Relaxed point defects in Mg2BeZnSe4 (I-4)

Each is one defect in a periodic cell, named by the atoms that it adds and removes. Nearby atoms may have rearranged, and its site needn't be the most stable one. Unless it was free, the lattice is the bulk crystal's, which may come from another functional.

Se in place of one Mg atom (Be6Mg11Se25Zn6, charge -4), loosely relaxed in r2SCAN:
48
Lattice="2.8617 -8.585 -5.5855 2.8617 8.585 -5.5855 8.585 -2.8617 5.5855" pbc="T T T"
Se 5.6 -0.333 -10.054
Zn 7.812 -0.229 -9.077
Mg 5.765 2.403 -8.706
Mg 5.487 -2.498 -8.613
Se 4.473 -4.358 -6.952
Se 7.132 -1.237 -6.889
Se 4.408 1.288 -6.796
Be 5.937 -5.528 -5.647
Mg 2.882 -2.796 -5.6
Mg 8.828 -2.655 -5.635
Be 5.81 -0.007 -5.578
Se 7.327 -4.167 -4.349
Se 7.066 1.358 -4.255
Se 4.349 4.43 -4.303
Se 4.557 -1.34 -4.246
Se 10.366 -1.194 -4.237
Se 5.239 -6.498 -3.862
Se 11.482 -4.97 -3.621
Zn 12.101 -2.697 -3.249
Mg 2.822 -0.03 -2.89
Zn 5.697 2.925 -2.914
Mg 8.915 -5.623 -2.797
Zn 5.769 -3.02 -2.837
Mg 8.618 -0.045 -2.745
Se 4.183 1.637 -1.468
Se 4.195 -4.26 -1.398
Se 1.65 -1.669 -1.448
Se 7.222 4.127 -1.396
Se 9.938 -9.753 -1.297
Se 7.445 -7.195 -1.34
Se 7.189 -1.662 -1.34
Se 9.892 1.629 -1.283
Se 9.85 -3.988 -1.014
Be 2.86 -2.985 -0.16
Mg 5.426 -0.204 -0.188
Be 8.695 -8.393 -0.067
Mg 5.835 -5.746 -0.115
Mg 11.384 -0.006 0.013
Be 8.276 2.671 0.018
Be 8.479 -2.865 0.166
Se 7.031 1.136 1.117
Se 3.962 -1.64 1.282
Se 9.989 -7.251 1.378
Se 7.215 -4.193 1.446
Se 9.783 -1.451 1.383
Zn 8.654 -5.714 2.799
Zn 8.509 0.07 2.849
Mg 5.722 -2.709 2.867

Se in place of one Mg atom (Be6Mg11Se25Zn6, charge +1, atomic moments summing to 0.6 μB), relaxed in r2SCAN:
48
Lattice="2.8617 -8.585 -5.5855 2.8617 8.585 -5.5855 8.585 -2.8617 5.5855" pbc="T T T"
Mg 5.794 -2.879 -8.374
Se 4.389 -4.444 -6.933
Se 7.063 -1.242 -6.923
Se 4.389 1.259 -6.919
Be 5.746 -5.706 -5.63
Mg 8.567 -2.871 -5.615
Be 5.712 -0.012 -5.591
Mg 8.577 2.866 -5.587
Be 11.37 0.073 -5.548
Be 5.786 5.642 -5.521
Se 4.516 -7.018 -4.276
Se 12.608 -4.456 -4.261
Se 6.967 -4.374 -4.272
Se 4.453 -1.341 -4.265
Se 10.163 -1.339 -4.287
Se 6.978 1.33 -4.285
Se 4.466 4.342 -4.269
Zn 5.716 -8.59 -2.822
Mg 2.849 -5.735 -2.822
Mg 8.574 -5.706 -2.813
Zn 5.721 -2.849 -2.798
Zn 11.395 -2.762 -2.751
Mg 2.878 0.018 -2.791
Mg 8.55 -0.018 -2.807
Zn 5.724 2.82 -2.81
Zn 11.42 2.813 -2.818
Mg 8.585 5.696 -2.808
Se 9.803 -9.705 -1.37
Se 7.221 -7.305 -1.356
Se 4.203 -4.132 -1.35
Se 9.933 -4.118 -1.341
Se 1.61 -1.743 -1.346
Se 7.24 -1.617 -1.318
Se 4.218 1.594 -1.317
Se 9.915 1.572 -1.338
Se 7.229 4.106 -1.349
Se 11.143 5.43 -0.262
Be 8.514 2.785 -0.095
Mg 11.449 -5.717 -0.009
Be 8.579 -2.872 -0.007
Mg 5.718 -0.025 0.001
Mg 11.435 -0.025 -0.004
Se 9.84 -7.241 1.307
Se 7.341 -4.214 1.326
Se 4.123 -1.543 1.329
Se 9.835 -1.542 1.333
Se 7.324 1.517 1.322
Zn 8.633 0.022 2.769

Se in place of one Mg atom (Be6Mg11Se25Zn6, charge -1, atomic moments summing to 0.6 μB), loosely relaxed in r2SCAN:
48
Lattice="2.8617 -8.585 -5.5855 2.8617 8.585 -5.5855 8.585 -2.8617 5.5855" pbc="T T T"
Mg 5.658 -2.801 -8.411
Zn 8.55 -0.014 -8.385
Mg 5.722 2.776 -8.416
Se 4.385 -4.434 -6.896
Se 7.032 -1.243 -6.89
Se 4.358 1.251 -6.905
Be 5.733 -5.689 -5.556
Mg 2.863 -2.83 -5.568
Mg 8.578 -2.818 -5.581
Be 5.691 0.009 -5.558
Be 11.405 0.036 -5.552
Mg 8.623 2.822 -5.517
Be 5.836 5.547 -5.471
Se 4.53 -7.045 -4.269
Se 12.64 -4.384 -4.244
Se 6.971 -4.316 -4.248
Se 4.391 -1.254 -4.214
Se 10.166 -1.318 -4.227
Se 6.976 1.337 -4.219
Se 4.451 4.347 -4.201
Mg 8.544 -5.698 -2.782
Zn 11.434 -2.93 -2.802
Zn 5.644 -2.83 -2.8
Zn 11.438 2.789 -2.79
Mg 8.568 -0.004 -2.739
Mg 2.655 0.135 -2.697
Zn 5.72 2.846 -2.734
Mg 8.65 5.731 -2.696
Se 1.871 -1.992 -1.495
Se 9.851 -9.668 -1.354
Se 7.209 -7.322 -1.325
Se 4.258 -4.247 -1.312
Se 9.878 -4.116 -1.288
Se 7.183 -1.612 -1.31
Se 4.191 1.613 -1.281
Se 9.9 1.638 -1.295
Se 7.226 4.145 -1.299
Be 8.557 -2.844 0.005
Mg 5.667 -0.027 0.033
Mg 11.459 0.031 -0.034
Be 8.547 2.912 0.08
Se 9.794 -1.423 1.244
Se 9.854 -7.268 1.316
Se 7.245 1.546 1.304
Se 7.351 -4.201 1.374
Se 4.133 -1.589 1.379
Zn 8.55 0.084 2.782
Se 9.061 -2.85 4.625

Se in place of one Mg atom (Be6Mg11Se25Zn6, charge -3, atomic moments summing to 0.7 μB), relaxed in r2SCAN:
48
Lattice="2.8617 -8.585 -5.5855 2.8617 8.585 -5.5855 8.585 -2.8617 5.5855" pbc="T T T"
Se 5.372 -0.527 -10.173
Mg 5.61 -2.529 -8.592
Se 4.493 -4.368 -6.963
Se 7.165 -1.198 -6.904
Se 4.42 1.314 -6.859
Be 5.83 -5.641 -5.651
Mg 8.683 -2.791 -5.587
Be 5.805 0.018 -5.604
Se 4.63 -6.933 -4.35
Se 7.152 -4.358 -4.304
Se 4.547 -1.345 -4.301
Se 10.274 -1.229 -4.307
Se 7.055 1.355 -4.252
Se 4.395 4.415 -4.296
Se 11.594 -4.981 -3.657
Zn 12.08 -2.611 -3.332
Zn 5.755 -8.449 -2.855
Mg 2.928 -5.798 -2.892
Mg 8.935 -5.619 -2.862
Zn 5.769 -2.954 -2.865
Mg 2.84 -0.032 -2.891
Zn 5.711 2.918 -2.878
Mg 8.63 -0.026 -2.746
Se 4.198 1.612 -1.457
Se 7.321 -7.168 -1.421
Se 4.256 -4.19 -1.355
Se 7.212 -1.663 -1.367
Se 1.682 -1.645 -1.411
Se 7.217 4.118 -1.361
Se 9.933 -9.691 -1.316
Se 9.914 1.628 -1.286
Se 9.835 -4.015 -1.09
Mg 5.47 -0.214 -0.185
Be 8.613 -8.447 -0.115
Mg 11.457 -5.668 -0.074
Be 2.853 -2.918 -0.083
Mg 5.801 -5.707 -0.008
Mg 11.401 -0.01 0.017
Be 8.309 2.664 0.008
Be 8.491 -2.886 0.133
Se 7.058 1.16 1.124
Se 9.892 -7.211 1.317
Se 4.057 -1.615 1.358
Se 9.793 -1.477 1.359
Se 7.256 -4.196 1.461
Zn 8.681 -5.694 2.846
Zn 8.549 0.081 2.823
Mg 5.768 -2.747 2.917

Mg in place of one Se atom (Be6Mg13Se23Zn6, charge +2), relaxed in r2SCAN:
48
Lattice="2.8617 -8.585 -5.5855 2.8617 8.585 -5.5855 8.585 -2.8617 5.5855" pbc="T T T"
Mg 5.683 -2.797 -8.474
Mg 5.768 2.712 -8.422
Zn 8.616 -0.29 -8.028
Se 4.323 -4.404 -6.985
Se 4.393 1.212 -6.899
Se 6.977 -1.399 -6.755
Be 6.138 -5.11 -6.167
Mg 14.174 -2.878 -5.557
Be 5.666 5.72 -5.59
Mg 8.631 -2.892 -5.451
Be 5.664 -0.009 -5.516
Be 11.464 0.018 -5.54
Mg 8.534 2.879 -5.538
Mg 5.419 -7.13 -4.555
Se 12.612 -4.363 -4.255
Se 4.438 4.383 -4.26
Se 6.873 -4.484 -4.23
Se 4.406 -1.339 -4.22
Se 10.197 -1.313 -4.225
Se 6.956 1.316 -4.23
Zn 5.794 2.927 -2.857
Mg 8.616 -5.782 -2.766
Mg 2.753 0 -2.837
Mg 8.582 0.006 -2.758
Zn 11.402 -2.853 -2.743
Zn 5.604 -2.844 -2.74
Se 7.209 -1.644 -1.354
Se 9.931 -9.79 -1.315
Se 7.2 -7.325 -1.288
Se 4.136 -4.161 -1.323
Se 9.875 -4.134 -1.321
Se 1.483 -1.545 -1.265
Se 4.126 1.609 -1.297
Se 9.926 1.628 -1.322
Se 7.211 4.142 -1.308
Mg 11.452 0.001 -0.051
Mg 11.402 -5.69 0.029
Be 8.533 -2.887 -0.01
Mg 5.783 -0.023 -0.013
Be 8.571 2.857 -0.027
Se 7.3 -4.2 1.34
Se 4.066 -1.454 1.324
Se 9.819 -1.515 1.255
Se 7.311 1.522 1.296
Se 9.888 -7.27 1.359
Zn 8.566 -0.043 2.706
Zn 8.585 -5.715 2.797
Mg 5.725 -2.837 2.814

Mg in place of one Se atom (Be6Mg13Se23Zn6, charge +4), relaxed in r2SCAN:
48
Lattice="2.8617 -8.585 -5.5855 2.8617 8.585 -5.5855 8.585 -2.8617 5.5855" pbc="T T T"
Mg 5.634 -2.867 -8.449
Mg 5.329 3.229 -8.07
Zn 8.74 -0.502 -7.838
Se 4.276 -4.466 -6.95
Se 4.392 1.27 -6.896
Se 6.92 -1.412 -6.754
Be 5.987 -5.329 -6.067
Be 11.423 -0.028 -5.593
Mg 8.492 2.903 -5.559
Be 5.579 5.77 -5.594
Mg 8.554 -2.95 -5.463
Mg 2.91 -2.843 -5.497
Be 5.677 0.042 -5.508
Se 10.165 -1.328 -4.311
Se 4.421 4.405 -4.27
Mg 7.183 -7.223 -4.185
Se 6.848 -4.573 -4.197
Se 12.491 -4.462 -4.192
Se 4.44 -1.293 -4.194
Se 6.964 1.344 -4.249
Zn 5.753 2.921 -2.872
Zn 5.613 -2.827 -2.78
Zn 11.432 -2.753 -2.789
Mg 2.711 0 -2.832
Mg 8.631 0.04 -2.842
Zn 11.31 2.869 -2.829
Mg 8.815 -5.529 -2.591
Se 7.391 -1.771 -1.517
Se 9.84 -9.823 -1.356
Se 7.181 -7.25 -1.414
Se 4.166 -4.013 -1.251
Se 1.425 -1.599 -1.345
Se 4.169 1.552 -1.318
Se 9.857 1.624 -1.288
Se 7.167 4.158 -1.345
Se 10.07 -4.016 -1.176
Mg 5.945 -0.199 -0.34
Mg 10.929 5.328 -0.338
Be 8.582 -2.881 0.038
Mg 11.381 -0.003 0.014
Be 8.441 2.846 -0.036
Se 9.75 -7.191 1.255
Se 7.246 -4.164 1.303
Se 9.759 -1.474 1.316
Se 4.009 -1.306 1.266
Se 7.093 1.471 1.29
Mg 5.622 -2.816 2.715
Zn 8.483 -0.039 2.746

Mg in place of one Se atom (Be6Mg13Se23Zn6, charge -2), relaxed in r2SCAN:
48
Lattice="2.8617 -8.585 -5.5855 2.8617 8.585 -5.5855 8.585 -2.8617 5.5855" pbc="T T T"
Mg 5.733 -2.821 -8.446
Zn 7.709 0.744 -7.413
Se 4.427 -4.449 -6.957
Se 4.359 1.204 -6.852
Se 6.949 -1.466 -6.683
Be 5.855 -5.69 -5.676
Mg 2.889 -2.917 -5.555
Mg 8.686 -2.878 -5.499
Be 5.625 -0.084 -5.502
Mg 14.135 -2.682 -5.286
Mg 5.292 -7.702 -4.389
Se 7.059 1.311 -4.361
Se 4.47 4.443 -4.362
Se 12.576 -4.473 -4.266
Se 7.047 -4.355 -4.232
Se 10.299 -1.353 -4.222
Se 4.36 -1.329 -4.149
Mg 3.17 -6.199 -2.999
Zn 5.817 2.915 -2.979
Mg 8.546 -5.801 -2.78
Zn 5.696 -2.888 -2.79
Mg 8.625 -0.013 -2.848
Zn 11.452 -2.929 -2.716
Mg 2.777 0.093 -2.727
Se 4.324 1.725 -1.497
Se 9.932 -9.845 -1.39
Se 4.102 -4.102 -1.417
Se 7.255 -1.597 -1.365
Se 9.923 1.623 -1.379
Se 7.261 4.176 -1.412
Se 9.9 -4.185 -1.284
Se 1.378 -1.467 -1.289
Se 7.395 -7.399 -1.211
Mg 5.716 -5.704 -0.215
Be 2.827 -2.758 -0.128
Mg 5.679 0.021 -0.11
Mg 11.455 0.02 -0.052
Be 8.526 2.848 -0.072
Be 8.559 -2.877 -0.015
Be 8.751 -8.568 0.059
Se 3.99 -1.368 1.218
Se 7.256 -4.189 1.273
Se 9.82 -1.486 1.273
Se 7.273 1.501 1.258
Se 10.016 -7.332 1.444
Zn 8.633 -5.692 2.73
Mg 5.646 -2.727 2.68
Zn 8.582 0.032 2.777

Mg in place of one Se atom (Be6Mg13Se23Zn6, charge -4), loosely relaxed in r2SCAN:
48
Lattice="2.8617 -8.585 -5.5855 2.8617 8.585 -5.5855 8.585 -2.8617 5.5855" pbc="T T T"
Mg 5.744 -2.655 -8.509
Zn 6.473 0.632 -8.209
Se 4.451 -4.375 -7.075
Se 4.291 1.12 -6.764
Se 6.922 -1.404 -6.653
Mg 7.981 2.15 -6.501
Mg 2.895 2.924 -5.634
Mg 2.902 -3.004 -5.544
Mg 8.665 -2.857 -5.541
Be 5.506 -5.735 -5.37
Be 5.576 -0.143 -5.4
Mg 3.197 -8.237 -5.197
Se 12.622 -4.348 -4.385
Se 6.952 1.281 -4.275
Se 4.474 4.481 -4.337
Se 7.069 -4.324 -4.201
Se 10.274 -1.357 -4.225
Se 4.336 -1.412 -4.086
Mg 5.851 -7.776 -3.726
Mg 3.643 -5.585 -3.534
Mg 8.64 0.033 -2.86
Zn 5.705 2.901 -2.897
Mg 8.542 -5.771 -2.73
Zn 11.459 -2.96 -2.747
Zn 5.762 -2.89 -2.706
Mg 2.812 0.095 -2.709
Se 9.93 1.648 -1.363
Se 4.214 1.735 -1.35
Se 7.253 4.169 -1.411
Se 10.093 -9.875 -1.277
Se 7.415 -7.498 -1.311
Se 9.939 -4.2 -1.264
Se 4.158 -4.062 -1.329
Se 1.457 -1.47 -1.26
Se 7.313 -1.543 -1.331
Be 2.911 -2.757 -0.052
Mg 5.671 0.025 -0.067
Be 8.595 -2.883 0.03
Be 8.53 2.876 -0.04
Be 8.764 -8.586 0.053
Se 7.306 -4.22 1.214
Se 4.204 -1.541 1.308
Se 9.865 -1.461 1.286
Se 7.272 1.538 1.275
Se 9.889 -7.266 1.472
Zn 8.61 -5.585 2.724
Mg 5.86 -2.833 2.748
Zn 8.585 0.061 2.776

Mg in place of one Se atom (Be6Mg13Se23Zn6, charge +3, atomic moments summing to 0.3 μB), relaxed in r2SCAN:
48
Lattice="2.8617 -8.585 -5.5855 2.8617 8.585 -5.5855 8.585 -2.8617 5.5855" pbc="T T T"
Mg 5.639 -2.857 -8.44
Mg 5.59 2.967 -8.244
Zn 8.362 -0.187 -8.12
Se 4.252 -4.438 -6.966
Se 4.387 1.246 -6.899
Se 6.915 -1.402 -6.757
Be 5.949 -5.293 -6.057
Be 11.443 -0.014 -5.583
Mg 8.544 2.88 -5.554
Be 5.647 5.748 -5.586
Mg 8.602 -2.896 -5.517
Mg 2.87 -2.834 -5.492
Be 5.656 0.012 -5.514
Se 10.181 -1.321 -4.286
Se 6.954 1.336 -4.255
Se 4.428 4.407 -4.264
Mg 6.795 -7.201 -4.201
Se 6.881 -4.506 -4.231
Se 12.533 -4.438 -4.218
Se 4.417 -1.298 -4.18
Zn 5.759 2.922 -2.87
Zn 5.618 -2.844 -2.774
Zn 11.419 -2.794 -2.781
Mg 2.706 0.016 -2.822
Mg 8.606 0.028 -2.828
Zn 11.367 2.853 -2.788
Mg 8.743 -5.608 -2.614
Se 7.337 -1.731 -1.465
Se 7.191 -7.306 -1.388
Se 9.904 -9.829 -1.308
Se 4.178 -4.088 -1.282
Se 1.465 -1.6 -1.313
Se 4.142 1.58 -1.31
Se 9.862 1.615 -1.298
Se 7.185 4.143 -1.343
Se 10.01 -4.052 -1.214
Mg 5.868 -0.189 -0.224
Mg 11.136 5.466 -0.165
Be 8.573 -2.875 0.034
Mg 11.421 0.019 -0.027
Be 8.466 2.841 -0.034
Se 9.814 -7.242 1.318
Se 7.287 -4.184 1.33
Se 9.78 -1.459 1.292
Se 4.058 -1.391 1.304
Se 7.113 1.492 1.282
Zn 8.467 -0.026 2.716
Mg 5.677 -2.825 2.778

Mg in place of one Se atom (Be6Mg13Se23Zn6, charge +1, atomic moments summing to 0.4 μB), relaxed in r2SCAN:
48
Lattice="2.8617 -8.585 -5.5855 2.8617 8.585 -5.5855 8.585 -2.8617 5.5855" pbc="T T T"
Mg 5.756 -2.759 -8.42
Zn 8.146 0.545 -7.882
Se 4.337 -4.378 -6.991
Se 4.437 1.217 -6.904
Se 7.037 -1.315 -6.754
Be 5.948 -5.299 -5.936
Mg 2.914 2.877 -5.664
Mg 8.621 -2.857 -5.488
Be 5.667 -0.045 -5.512
Be 11.495 0.018 -5.477
Mg 8.582 2.93 -5.484
Mg 5.276 -7.935 -4.919
Se 4.454 4.404 -4.27
Se 6.926 -4.415 -4.227
Se 12.628 -4.396 -4.247
Se 4.402 -1.346 -4.201
Se 10.223 -1.344 -4.199
Se 6.961 1.328 -4.219
Mg 3.22 -6.081 -2.87
Mg 2.763 0.024 -2.861
Zn 5.786 2.937 -2.853
Mg 8.597 0.002 -2.775
Mg 8.558 -5.771 -2.744
Zn 5.648 -2.859 -2.749
Zn 11.439 -2.867 -2.714
Se 9.844 -9.74 -1.408
Se 7.242 -1.637 -1.35
Se 4.182 -4.169 -1.319
Se 9.898 -4.146 -1.293
Se 1.49 -1.564 -1.302
Se 4.132 1.608 -1.3
Se 9.932 1.627 -1.33
Se 7.222 4.156 -1.32
Se 7.29 -7.264 -1.124
Mg 11.129 5.662 -0.18
Be 2.861 -2.865 -0.024
Be 8.562 -2.875 0.003
Mg 5.773 -0.053 -0.015
Be 8.561 2.857 -0.022
Mg 11.404 -5.732 0.061
Se 9.837 -1.467 1.249
Se 3.997 -1.392 1.289
Se 7.276 1.541 1.286
Se 10.014 -7.382 1.44
Se 7.33 -4.148 1.409
Zn 8.625 -5.793 2.748
Zn 8.571 0.015 2.706
Mg 5.618 -2.767 2.759

Mg in place of one Se atom (Be6Mg13Se23Zn6, charge -1, atomic moments summing to 0.4 μB), relaxed in r2SCAN:
48
Lattice="2.8617 -8.585 -5.5855 2.8617 8.585 -5.5855 8.585 -2.8617 5.5855" pbc="T T T"
Mg 5.736 -2.806 -8.448
Zn 7.784 0.778 -7.388
Se 4.386 -4.429 -6.99
Se 4.372 1.197 -6.881
Se 6.976 -1.433 -6.707
Be 5.798 -5.636 -5.766
Mg 2.862 -2.919 -5.549
Mg 8.637 -2.921 -5.499
Mg 14.191 -2.727 -5.478
Be 5.629 -0.09 -5.512
Mg 5.27 -7.729 -4.384
Se 12.631 -4.418 -4.292
Se 7.024 1.319 -4.326
Se 4.476 4.443 -4.341
Se 6.972 -4.434 -4.233
Se 4.371 -1.351 -4.173
Se 10.254 -1.375 -4.235
Mg 3.193 -6.111 -2.88
Zn 5.784 2.918 -2.935
Mg 8.567 -5.795 -2.758
Zn 5.683 -2.892 -2.785
Mg 8.623 -0.006 -2.842
Mg 2.772 0.058 -2.776
Zn 11.448 -2.918 -2.746
Se 4.266 1.679 -1.461
Se 9.906 -9.819 -1.398
Se 4.127 -4.088 -1.359
Se 7.266 -1.62 -1.386
Se 9.928 1.62 -1.371
Se 7.253 4.163 -1.4
Se 9.911 -4.174 -1.294
Se 1.405 -1.518 -1.328
Se 7.384 -7.36 -1.169
Mg 5.731 -5.665 -0.114
Be 2.839 -2.752 -0.094
Mg 5.729 -0.002 -0.12
Mg 11.475 0.022 -0.065
Be 8.555 2.863 -0.065
Be 8.569 -2.876 -0.017
Be 8.718 -8.589 0.077
Se 3.999 -1.328 1.23
Se 7.286 -4.169 1.315
Se 9.831 -1.48 1.257
Se 7.282 1.52 1.253
Se 10.019 -7.37 1.448
Zn 8.628 -5.738 2.725
Mg 5.63 -2.729 2.697
Zn 8.57 0.02 2.743

Mg in place of one Se atom (Be6Mg13Se23Zn6, charge -3, atomic moments summing to 0.3 μB), loosely relaxed in r2SCAN:
48
Lattice="2.8617 -8.585 -5.5855 2.8617 8.585 -5.5855 8.585 -2.8617 5.5855" pbc="T T T"
Mg 5.922 0.21 -10.764
Mg 5.716 -2.733 -8.452
Zn 6.434 0.637 -8.15
Se 4.433 -4.41 -6.981
Se 4.298 1.129 -6.782
Se 6.903 -1.397 -6.669
Mg 7.987 2.184 -6.447
Mg 2.868 -2.91 -5.576
Mg 8.693 -2.817 -5.574
Mg 2.896 2.924 -5.634
Be 5.658 -5.705 -5.431
Be 5.563 -0.138 -5.394
Se 12.607 -4.402 -4.339
Se 6.927 1.279 -4.252
Se 4.471 4.471 -4.318
Se 7.099 -4.286 -4.224
Se 10.289 -1.323 -4.248
Se 4.334 -1.405 -4.074
Mg 5.801 -7.737 -3.677
Mg 3.72 -5.615 -3.553
Mg 8.642 0.033 -2.858
Zn 5.716 2.919 -2.874
Zn 11.453 -2.926 -2.766
Mg 8.576 -5.742 -2.747
Zn 5.771 -2.882 -2.7
Mg 2.795 0.086 -2.695
Se 7.408 -7.465 -1.356
Se 4.151 -4.059 -1.354
Se 9.946 1.645 -1.375
Se 7.263 4.164 -1.407
Se 10.07 -9.901 -1.285
Se 9.926 -4.15 -1.288
Se 1.44 -1.488 -1.253
Se 7.321 -1.549 -1.333
Se 4.214 1.724 -1.33
Be 2.893 -2.754 -0.064
Mg 5.703 0.012 -0.069
Be 8.764 -8.578 0.004
Be 8.585 -2.877 0.04
Be 8.537 2.853 -0.048
Se 7.305 -4.241 1.211
Se 4.156 -1.484 1.295
Se 9.872 -1.463 1.295
Se 7.293 1.515 1.288
Se 9.958 -7.288 1.415
Zn 8.633 -5.616 2.706
Mg 5.834 -2.832 2.714
Zn 8.597 0.03 2.803

Zn in place of one Se atom (Be6Mg12Se23Zn7, charge +4), loosely relaxed in r2SCAN:
48
Lattice="2.8617 -8.585 -5.5855 2.8617 8.585 -5.5855 8.585 -2.8617 5.5855" pbc="T T T"
Mg 5.718 -2.903 -8.486
Zn 8.74 -0.372 -8.089
Mg 5.179 3.351 -7.862
Se 4.349 -4.499 -6.994
Se 7.002 -1.352 -6.882
Se 4.377 1.214 -6.925
Be 6.022 -5.407 -6.076
Mg 8.72 -2.815 -5.641
Be 5.716 0.012 -5.588
Be 5.538 5.83 -5.424
Be 11.763 -0.296 -5.29
Mg 8.548 2.814 -5.289
Se 6.968 -4.388 -4.364
Se 4.416 -1.322 -4.351
Se 4.472 4.296 -4.316
Se 12.638 -4.428 -4.241
Se 10.205 -1.328 -4.231
Se 6.955 1.245 -4.214
Mg 8.79 -5.74 -2.937
Zn 5.751 -2.582 -2.88
Zn 11.424 -2.885 -2.779
Mg 2.84 -0.016 -2.849
Zn 5.759 2.834 -2.815
Zn 11.388 2.82 -2.847
Mg 8.507 5.719 -2.838
Mg 8.609 0.001 -2.733
Zn 5.828 -5.467 -2.571
Se 7.078 -7.149 -1.492
Se 9.901 -9.839 -1.369
Se 9.895 -4.14 -1.357
Se 1.559 -1.675 -1.386
Se 4.196 1.563 -1.38
Se 4.346 -4.097 -1.327
Se 7.261 -1.624 -1.323
Se 9.984 1.582 -1.31
Se 7.249 4.082 -1.341
Mg 11.081 5.328 -0.402
Mg 11.474 -5.703 -0.104
Mg 5.744 0.002 -0.056
Be 8.558 -2.928 -0.03
Mg 11.367 -0.123 0.04
Be 8.599 2.812 -0.024
Se 9.873 -7.2 1.239
Se 7.378 1.428 1.237
Se 9.791 -1.623 1.307
Se 4.072 -1.464 1.277
Se 7.316 -4.186 1.363
Zn 8.604 -0.073 2.707

Zn in place of one Se atom (Be6Mg12Se23Zn7, charge -2), loosely relaxed in r2SCAN:
48
Lattice="2.8617 -8.585 -5.5855 2.8617 8.585 -5.5855 8.585 -2.8617 5.5855" pbc="T T T"
Mg 5.762 -2.79 -8.422
Mg 5.96 2.324 -8.438
Zn 8.155 0.631 -7.966
Se 4.434 -4.416 -6.98
Se 7.045 -1.327 -6.785
Se 4.334 1.16 -6.804
Be 5.913 -5.683 -5.742
Mg 8.668 -2.839 -5.55
Mg 2.892 -2.94 -5.536
Be 5.685 -0.097 -5.51
Mg 14.172 -2.715 -5.407
Zn 4.802 -7.154 -4.594
Se 12.612 -4.452 -4.272
Se 7.064 -4.329 -4.267
Se 7.055 1.301 -4.327
Se 4.463 4.416 -4.334
Se 4.402 -1.358 -4.166
Se 10.276 -1.372 -4.191
Zn 5.838 2.913 -2.959
Mg 8.53 -5.786 -2.788
Zn 5.699 -2.922 -2.778
Mg 8.589 -0.046 -2.8
Zn 11.439 -2.964 -2.712
Mg 2.796 0.057 -2.723
Se 4.345 1.695 -1.514
Se 9.884 -9.833 -1.409
Se 4.141 -4.16 -1.361
Se 9.91 1.591 -1.354
Se 7.269 4.173 -1.398
Se 9.892 -4.201 -1.26
Se 7.205 -1.609 -1.307
Se 1.404 -1.542 -1.315
Se 7.417 -7.339 -1.134
Mg 5.738 -5.722 -0.108
Be 2.83 -2.784 -0.075
Be 8.535 2.846 -0.051
Be 8.547 -2.884 0.011
Mg 5.604 0.019 -0.025
Mg 11.44 0.005 -0.017
Be 8.741 -8.602 0.1
Se 7.278 -4.197 1.327
Se 9.817 -1.503 1.305
Se 3.907 -1.345 1.295
Se 7.268 1.506 1.271
Se 10.033 -7.375 1.471
Zn 8.638 -5.752 2.749
Mg 5.606 -2.72 2.658
Zn 8.578 0.037 2.792

Zn in place of one Se atom (Be6Mg12Se23Zn7, charge -4), relaxed in r2SCAN:
48
Lattice="2.8617 -8.585 -5.5855 2.8617 8.585 -5.5855 8.585 -2.8617 5.5855" pbc="T T T"
Zn 7.762 -0.265 -8.714
Mg 5.756 -2.776 -8.486
Se 4.422 -4.37 -7.002
Se 4.382 1.241 -6.848
Se 6.976 -1.443 -6.695
Be 5.803 -5.666 -5.673
Mg 8.75 -2.876 -5.572
Mg 2.971 -2.905 -5.49
Be 5.689 -0.055 -5.482
Mg 3.144 -8.4 -5.245
Mg 7.248 -7.821 -4.455
Se 7.114 1.328 -4.44
Se 12.658 -4.398 -4.341
Se 10.304 -1.317 -4.257
Se 4.452 4.354 -4.33
Se 7.14 -4.29 -4.206
Zn 4.822 -6.786 -4.075
Se 4.455 -1.326 -4.116
Mg 2.875 -5.807 -2.934
Zn 5.839 2.84 -2.947
Zn 11.523 -2.892 -2.789
Mg 8.571 -0.042 -2.823
Mg 8.725 -5.609 -2.661
Mg 2.863 0.078 -2.666
Zn 5.811 -2.857 -2.64
Se 7.589 -7.498 -1.457
Se 9.919 1.599 -1.354
Se 4.329 1.715 -1.41
Se 7.318 4.117 -1.41
Se 10.1 -9.941 -1.289
Mg 5.25 -6.53 -1.304
Se 4.154 -4.107 -1.344
Se 1.497 -1.561 -1.292
Se 7.296 -1.549 -1.258
Se 10.078 -4.079 -1.21
Be 8.794 -8.6 -0.022
Be 2.9 -2.859 -0.022
Be 8.587 -2.832 0.018
Mg 11.417 -0.01 -0.023
Be 8.503 2.806 -0.01
Se 7.348 -4.269 1.171
Se 7.194 1.514 1.295
Se 9.86 -7.194 1.37
Se 4.1 -1.737 1.434
Se 9.86 -1.479 1.365
Mg 5.914 -2.894 2.701
Zn 8.572 -5.602 2.753
Zn 8.531 0.076 2.786
